Relaxed surfaces of V4Ti19O48 (Cm)

Miller indices refer to the conventional cell with roughly a = 8.8 Å, b = 19.4 Å, c = 8.8 Å, beta = 95.3°. A slab's termination, or an adsorbate's site, needn't be the most stable one. Unless it was free, the lattice is the bulk crystal's, which may come from another functional.

A (010) slab with H added as an adsorbate (1 H, 48 O, 19 Ti and 4 V atoms, net moment 1 μB), relaxed in r2SCAN+U with the first 24 atoms held:
72
Lattice="8.7848 0 0 -0.8359 8.7514 0 0 0 23.7247" pbc="T T F"
O 5.408 1.082 6.134
O 7.394 3.269 6.146
O 0.579 5.486 6.244
O 2.54 7.651 6.176
Ti 4.423 0.007 7.227
O 7.905 0.805 7.218
O 2.905 1.371 7.203
Ti 6.391 2.172 7.224
O 1.119 3.001 7.189
O 4.888 3.549 7.231
O 3.103 5.179 7.234
O 6.877 5.735 7.243
O 5.064 7.348 7.166
Ti 8.365 4.328 7.253
Ti 1.611 6.569 7.276
O 0.069 7.915 7.329
Ti 1.018 1.084 7.511
Ti 2.992 3.283 7.533
Ti 6.949 7.648 7.516
Ti 4.995 5.454 7.552
O 5.362 1.067 8.66
O 7.399 3.305 8.672
O 2.583 7.635 8.722
O 0.653 5.388 8.829
O 1.117 1.227 9.316
O 6.771 7.55 9.293
O 3.012 3.316 9.381
O 4.947 5.43 9.389
O 3.39 0.936 10.633
Ti 5.449 1.147 10.607
O 7.241 1.432 10.625
V 1.748 2.152 10.622
O 5.382 3.11 10.623
Ti 7.258 3.23 10.573
O 0.635 3.441 10.635
V 3.86 4.471 10.609
O 7.462 5.343 10.642
O 2.643 5.607 10.639
V 0.397 5.651 10.62
V 5.973 6.765 10.621
O 0.646 7.295 10.641
Ti 2.547 7.861 10.578
O 4.481 7.903 10.654
O 1.117 1.218 11.931
O 3.023 3.301 11.853
O 4.959 5.429 11.862
O 6.787 7.579 11.98
O 0.645 5.401 12.477
O 7.401 3.294 12.576
O 2.586 7.638 12.565
O 5.39 1.081 12.652
Ti 1.021 1.08 13.727
Ti 3.001 3.272 13.682
Ti 4.995 5.447 13.694
Ti 6.959 7.635 13.717
Ti 8.311 4.271 13.89
Ti 1.671 6.645 13.874
O 0.099 7.913 13.931
Ti 4.452 0.018 14.049
Ti 6.382 2.136 14.045
O 4.891 3.544 14.045
O 3.088 5.174 14.011
O 6.883 5.704 13.997
O 7.926 0.815 14.058
O 2.913 1.367 14.072
O 1.123 3.012 14.051
O 5.06 7.331 14.106
O 7.424 3.279 15.093
O 0.566 5.499 15.115
O 2.547 7.621 15.085
O 5.422 1.074 15.172
H 0.885 5.221 15.977

A (010) slab with H added as an adsorbate (1 H, 48 O, 19 Ti and 4 V atoms, net moment 1 μB), relaxed in r2SCAN+U with the first 24 atoms held:
72
Lattice="8.7848 0 0 -0.8359 8.7514 0 0 0 23.7247" pbc="T T F"
O 5.408 1.082 6.134
O 7.394 3.269 6.146
O 0.579 5.486 6.244
O 2.54 7.651 6.176
Ti 4.423 0.007 7.227
O 7.905 0.805 7.218
O 2.905 1.371 7.203
Ti 6.391 2.172 7.224
O 1.119 3.001 7.189
O 4.888 3.549 7.231
O 3.103 5.179 7.234
O 6.877 5.735 7.243
O 5.064 7.348 7.166
Ti 8.365 4.328 7.253
Ti 1.611 6.569 7.276
O 0.069 7.915 7.329
Ti 1.018 1.084 7.511
Ti 2.992 3.283 7.533
Ti 6.949 7.648 7.516
Ti 4.995 5.454 7.552
O 5.362 1.067 8.66
O 7.399 3.305 8.672
O 2.583 7.635 8.722
O 0.653 5.388 8.829
O 1.096 1.226 9.313
O 6.795 7.556 9.321
O 2.952 3.256 9.361
O 5.013 5.52 9.378
O 3.378 0.882 10.62
Ti 5.356 1.252 10.607
O 7.189 1.427 10.624
V 1.745 2.174 10.602
O 5.369 3.136 10.609
Ti 7.292 3.206 10.566
O 0.6 3.448 10.632
V 3.852 4.489 10.598
O 7.478 5.326 10.625
V 0.386 5.622 10.607
O 2.61 5.641 10.639
V 5.904 6.847 10.611
O 0.611 7.303 10.637
Ti 2.448 7.801 10.571
O 4.527 7.859 10.629
O 2.968 3.239 11.844
O 5.024 5.511 11.843
O 1.111 1.219 11.916
O 6.806 7.553 11.908
O 0.622 5.406 12.494
O 5.36 1.076 12.61
O 7.4 3.298 12.567
O 2.599 7.638 12.551
Ti 2.995 3.269 13.644
Ti 1.023 1.084 13.702
Ti 5.004 5.457 13.653
Ti 6.969 7.639 13.703
Ti 8.321 4.275 13.876
Ti 1.676 6.627 13.854
O 0.091 7.904 13.913
Ti 4.44 0.018 14.03
O 7.908 0.8 14.015
Ti 6.374 2.152 14.026
O 1.111 3.006 14.039
O 4.895 3.549 13.984
O 3.097 5.182 13.957
O 6.9 5.726 13.992
O 2.904 1.359 14.057
O 5.081 7.355 14.075
O 5.412 1.085 15.143
O 7.409 3.277 15.077
O 0.584 5.49 15.111
O 2.551 7.613 15.066
H 0.868 5.246 15.993

A (010) slab with H added as an adsorbate (1 H, 48 O, 19 Ti and 4 V atoms, net moment 1 μB), relaxed in r2SCAN+U with the first 24 atoms held:
72
Lattice="8.7848 0 0 -0.8359 8.7514 0 0 0 23.7247" pbc="T T F"
O 5.408 1.082 6.134
O 7.394 3.269 6.146
O 0.579 5.486 6.244
O 2.54 7.651 6.176
Ti 4.423 0.007 7.227
O 7.905 0.805 7.218
O 2.905 1.371 7.203
Ti 6.391 2.172 7.224
O 1.119 3.001 7.189
O 4.888 3.549 7.231
O 3.103 5.179 7.234
O 6.877 5.735 7.243
O 5.064 7.348 7.166
Ti 8.365 4.328 7.253
Ti 1.611 6.569 7.276
O 0.069 7.915 7.329
Ti 1.018 1.084 7.511
Ti 2.992 3.283 7.533
Ti 6.949 7.648 7.516
Ti 4.995 5.454 7.552
O 5.362 1.067 8.66
O 7.399 3.305 8.672
O 2.583 7.635 8.722
O 0.653 5.388 8.829
O 1.101 1.226 9.31
O 6.793 7.554 9.32
O 2.949 3.256 9.36
O 5.014 5.52 9.376
O 3.384 0.878 10.619
Ti 5.368 1.241 10.594
O 7.191 1.435 10.624
V 1.741 2.179 10.603
O 5.366 3.136 10.605
Ti 7.28 3.224 10.563
O 0.594 3.445 10.635
V 3.85 4.488 10.596
O 7.479 5.323 10.628
V 0.393 5.623 10.609
O 2.611 5.642 10.641
V 5.908 6.844 10.614
O 0.609 7.299 10.645
Ti 2.449 7.804 10.57
O 4.527 7.858 10.633
O 2.959 3.24 11.84
O 5.03 5.509 11.835
O 1.117 1.207 11.908
O 6.815 7.545 11.905
O 0.63 5.398 12.502
O 5.367 1.077 12.609
O 7.388 3.305 12.573
O 2.59 7.65 12.562
Ti 2.997 3.262 13.642
Ti 5.002 5.458 13.648
Ti 1.019 1.077 13.696
Ti 6.95 7.651 13.703
Ti 6.456 2.253 13.863
Ti 3.505 8.677 13.883
O 7.901 0.817 13.965
O 2.915 1.35 14.029
O 4.901 3.541 13.951
Ti -0.383 4.36 14.005
O 3.108 5.173 13.975
O 6.884 5.74 14.022
Ti 1.592 6.529 13.994
O 5.062 7.362 14.036
O 0.07 7.909 13.958
O 1.116 2.986 14.051
O 5.421 1.083 15.15
O 7.38 3.253 15.074
O 0.595 5.467 15.079
O 2.568 7.643 15.074
H 5.347 1.162 16.102

A (010) slab with H added as an adsorbate (1 H, 48 O, 19 Ti and 4 V atoms, net moment 1 μB), relaxed in r2SCAN+U with the first 24 atoms held:
72
Lattice="8.7848 0 0 -0.8359 8.7514 0 0 0 23.7247" pbc="T T F"
O 5.408 1.082 6.134
O 7.394 3.269 6.146
O 0.579 5.486 6.244
O 2.54 7.651 6.176
Ti 4.423 0.007 7.227
O 7.905 0.805 7.218
O 2.905 1.371 7.203
Ti 6.391 2.172 7.224
O 1.119 3.001 7.189
O 4.888 3.549 7.231
O 3.103 5.179 7.234
O 6.877 5.735 7.243
O 5.064 7.348 7.166
Ti 8.365 4.328 7.253
Ti 1.611 6.569 7.276
O 0.069 7.915 7.329
Ti 1.018 1.084 7.511
Ti 2.992 3.283 7.533
Ti 6.949 7.648 7.516
Ti 4.995 5.454 7.552
O 5.362 1.067 8.66
O 7.399 3.305 8.672
O 2.583 7.635 8.722
O 0.653 5.388 8.829
O 1.103 1.223 9.311
O 6.793 7.554 9.319
O 2.957 3.256 9.362
O 5.012 5.519 9.378
O 3.384 0.882 10.626
Ti 5.351 1.255 10.553
O 7.187 1.423 10.623
V 1.749 2.168 10.604
O 5.37 3.134 10.606
Ti 7.294 3.202 10.609
O 0.605 3.441 10.635
V 3.845 4.489 10.6
O 7.487 5.328 10.625
V 0.392 5.623 10.568
O 2.6 5.64 10.641
V 5.902 6.847 10.612
O 0.606 7.296 10.645
Ti 2.454 7.795 10.622
O 4.529 7.861 10.629
O 2.968 3.242 11.846
O 5.025 5.511 11.836
O 1.118 1.201 11.908
O 6.808 7.55 11.908
O 0.636 5.382 12.495
O 5.373 1.069 12.588
O 7.388 3.304 12.587
O 2.587 7.64 12.576
Ti 5.02 5.442 13.646
Ti 1.028 1.075 13.695
Ti 2.999 3.266 13.651
Ti 6.963 7.641 13.704
Ti 6.329 2.093 13.869
O 4.905 3.531 13.944
Ti -0.317 4.415 13.851
O 7.905 0.81 13.984
O 1.11 2.992 14.032
O 3.117 5.171 13.983
O 6.905 5.728 13.985
Ti 1.635 6.563 13.999
O 0.081 7.907 13.958
Ti 3.571 8.723 14.042
O 2.91 1.357 14.055
O 5.081 7.347 14.074
O 0.591 5.452 15.037
O 5.433 1.095 15.093
O 7.384 3.281 15.13
O 2.567 7.632 15.122
H 7.597 3.131 16.053

A (010) slab with H added as an adsorbate (1 H, 48 O, 19 Ti and 4 V atoms, net moment 1 μB), relaxed in r2SCAN+U with the first 24 atoms held:
72
Lattice="8.7848 0 0 -0.8359 8.7514 0 0 0 23.7247" pbc="T T F"
O 5.408 1.082 6.134
O 7.394 3.269 6.146
O 0.579 5.486 6.244
O 2.54 7.651 6.176
Ti 4.423 0.007 7.227
O 7.905 0.805 7.218
O 2.905 1.371 7.203
Ti 6.391 2.172 7.224
O 1.119 3.001 7.189
O 4.888 3.549 7.231
O 3.103 5.179 7.234
O 6.877 5.735 7.243
O 5.064 7.348 7.166
Ti 8.365 4.328 7.253
Ti 1.611 6.569 7.276
O 0.069 7.915 7.329
Ti 1.018 1.084 7.511
Ti 2.992 3.283 7.533
Ti 6.949 7.648 7.516
Ti 4.995 5.454 7.552
O 5.362 1.067 8.66
O 7.399 3.305 8.672
O 2.583 7.635 8.722
O 0.653 5.388 8.829
O 1.097 1.226 9.312
O 6.796 7.553 9.32
O 2.955 3.255 9.361
O 5.014 5.519 9.378
O 3.377 0.886 10.622
Ti 5.35 1.26 10.555
O 7.185 1.423 10.628
V 1.747 2.167 10.605
O 5.371 3.137 10.612
Ti 7.304 3.199 10.621
O 0.604 3.452 10.634
V 3.853 4.485 10.598
O 7.486 5.325 10.628
V 0.388 5.614 10.566
O 2.611 5.64 10.64
V 5.9 6.847 10.61
O 0.606 7.292 10.639
Ti 2.447 7.795 10.611
O 4.527 7.861 10.626
O 2.963 3.24 11.847
O 5.03 5.505 11.836
O 1.098 1.212 11.906
O 6.801 7.542 11.913
O 0.645 5.394 12.496
O 5.366 1.064 12.584
O 7.4 3.303 12.598
O 2.579 7.651 12.567
Ti 4.998 5.448 13.645
Ti 1.026 1.062 13.695
Ti 2.989 3.258 13.65
Ti 6.954 7.636 13.708
Ti 1.523 6.444 13.832
Ti 4.468 0.048 13.888
O 0.076 7.888 13.905
O 7.906 0.794 14.021
O 2.91 1.34 14.015
Ti 6.398 2.175 14.037
O 4.888 3.538 13.982
Ti 8.356 4.302 14.013
O 3.096 5.175 13.953
O 6.88 5.729 14.032
O 5.055 7.351 14.05
O 1.111 2.975 14.06
O 0.608 5.475 15.035
O 5.392 1.06 15.096
O 7.384 3.256 15.134
O 2.528 7.629 15.127
H 2.724 7.404 16.037

A (010) slab with H added as an adsorbate (1 H, 48 O, 19 Ti and 4 V atoms, net moment 1 μB), relaxed in r2SCAN+U with the first 24 atoms held:
72
Lattice="8.7848 0 0 -0.8359 8.7514 0 0 0 23.7247" pbc="T T F"
O 5.408 1.082 6.134
O 7.394 3.269 6.146
O 0.579 5.486 6.244
O 2.54 7.651 6.176
Ti 4.423 0.007 7.227
O 7.905 0.805 7.218
O 2.905 1.371 7.203
Ti 6.391 2.172 7.224
O 1.119 3.001 7.189
O 4.888 3.549 7.231
O 3.103 5.179 7.234
O 6.877 5.735 7.243
O 5.064 7.348 7.166
Ti 8.365 4.328 7.253
Ti 1.611 6.569 7.276
O 0.069 7.915 7.329
Ti 1.018 1.084 7.511
Ti 2.992 3.283 7.533
Ti 6.949 7.648 7.516
Ti 4.995 5.454 7.552
O 5.362 1.067 8.66
O 7.399 3.305 8.672
O 2.583 7.635 8.722
O 0.653 5.388 8.829
O 1.102 1.225 9.312
O 6.795 7.555 9.319
O 2.954 3.254 9.361
O 5.013 5.522 9.378
O 3.383 0.88 10.623
Ti 5.345 1.257 10.551
O 7.183 1.424 10.621
V 1.75 2.168 10.605
O 5.366 3.137 10.604
Ti 7.302 3.201 10.612
O 0.603 3.447 10.634
V 3.855 4.486 10.598
O 7.487 5.328 10.622
V 0.391 5.616 10.567
O 2.606 5.636 10.639
V 5.902 6.851 10.612
O 0.609 7.291 10.645
Ti 2.452 7.789 10.622
O 4.529 7.865 10.629
O 2.963 3.24 11.845
O 5.027 5.515 11.835
O 1.116 1.203 11.906
O 6.811 7.55 11.907
O 0.631 5.385 12.499
O 5.367 1.074 12.587
O 7.387 3.304 12.588
O 2.583 7.644 12.578
Ti 2.997 3.269 13.649
Ti 5.016 5.447 13.646
Ti 1.022 1.081 13.696
Ti 6.962 7.643 13.704
Ti 6.324 2.095 13.868
O 4.901 3.537 13.942
Ti -0.319 4.418 13.855
O 7.9 0.812 13.976
O 1.107 2.996 14.026
O 3.113 5.176 13.98
O 6.9 5.732 13.988
Ti 1.632 6.565 13.999
O 0.078 7.913 13.96
Ti 3.566 8.727 14.042
O 2.904 1.36 14.055
O 5.078 7.352 14.07
O 0.585 5.457 15.04
O 5.429 1.101 15.094
O 7.382 3.278 15.129
O 2.564 7.635 15.123
H 7.496 3.192 16.075

A (010) slab (48 O, 19 Ti and 4 V atoms), relaxed in r2SCAN+U with the first 24 atoms held:
71
Lattice="8.7848 0 0 -0.8359 8.7514 0 0 0 23.7247" pbc="T T F"
O 5.408 1.082 6.134
O 7.394 3.269 6.146
O 0.579 5.486 6.244
O 2.54 7.651 6.176
Ti 4.423 0.007 7.227
O 7.905 0.805 7.218
O 2.905 1.371 7.203
Ti 6.391 2.172 7.224
O 1.119 3.001 7.189
O 4.888 3.549 7.231
O 3.103 5.179 7.234
O 6.877 5.735 7.243
O 5.064 7.348 7.166
Ti 8.365 4.328 7.253
Ti 1.611 6.569 7.276
O 0.069 7.915 7.329
Ti 1.018 1.084 7.511
Ti 2.992 3.283 7.533
Ti 6.949 7.648 7.516
Ti 4.995 5.454 7.552
O 5.362 1.067 8.66
O 7.399 3.305 8.672
O 2.583 7.635 8.722
O 0.653 5.388 8.829
O 1.09 1.227 9.312
O 6.768 7.553 9.319
O 3.008 3.332 9.378
O 4.955 5.463 9.391
O 3.354 0.949 10.612
Ti 5.381 1.251 10.61
O 7.199 1.424 10.614
V 1.733 2.152 10.612
O 5.373 3.134 10.611
Ti 7.292 3.212 10.612
O 0.622 3.449 10.611
V 3.823 4.48 10.61
O 7.419 5.342 10.61
V 0.332 5.643 10.612
O 2.646 5.639 10.61
V 5.89 6.843 10.611
O 0.588 7.323 10.609
O 4.507 7.84 10.612
Ti 2.409 7.858 10.611
O 3.006 3.331 11.843
O 4.954 5.462 11.831
O 1.087 1.226 11.909
O 6.768 7.55 11.906
O 0.655 5.391 12.388
O 2.582 7.637 12.501
O 5.36 1.068 12.567
O 7.399 3.308 12.553
Ti 1.013 1.081 13.711
Ti 2.986 3.281 13.687
Ti 4.99 5.45 13.669
Ti 6.944 7.645 13.709
Ti 1.602 6.562 13.948
O 0.064 7.912 13.894
O 7.899 0.802 14.006
O 2.898 1.367 14.018
Ti 6.377 2.16 13.999
O 1.113 2.998 14.032
O 4.882 3.545 13.991
Ti 8.35 4.315 13.975
O 3.098 5.177 13.987
O 6.872 5.732 13.983
Ti 3.577 8.75 13.993
O 5.057 7.345 14.055
O 0.574 5.483 14.977
O 2.533 7.646 15.046
O 5.4 1.077 15.091
O 7.385 3.263 15.08
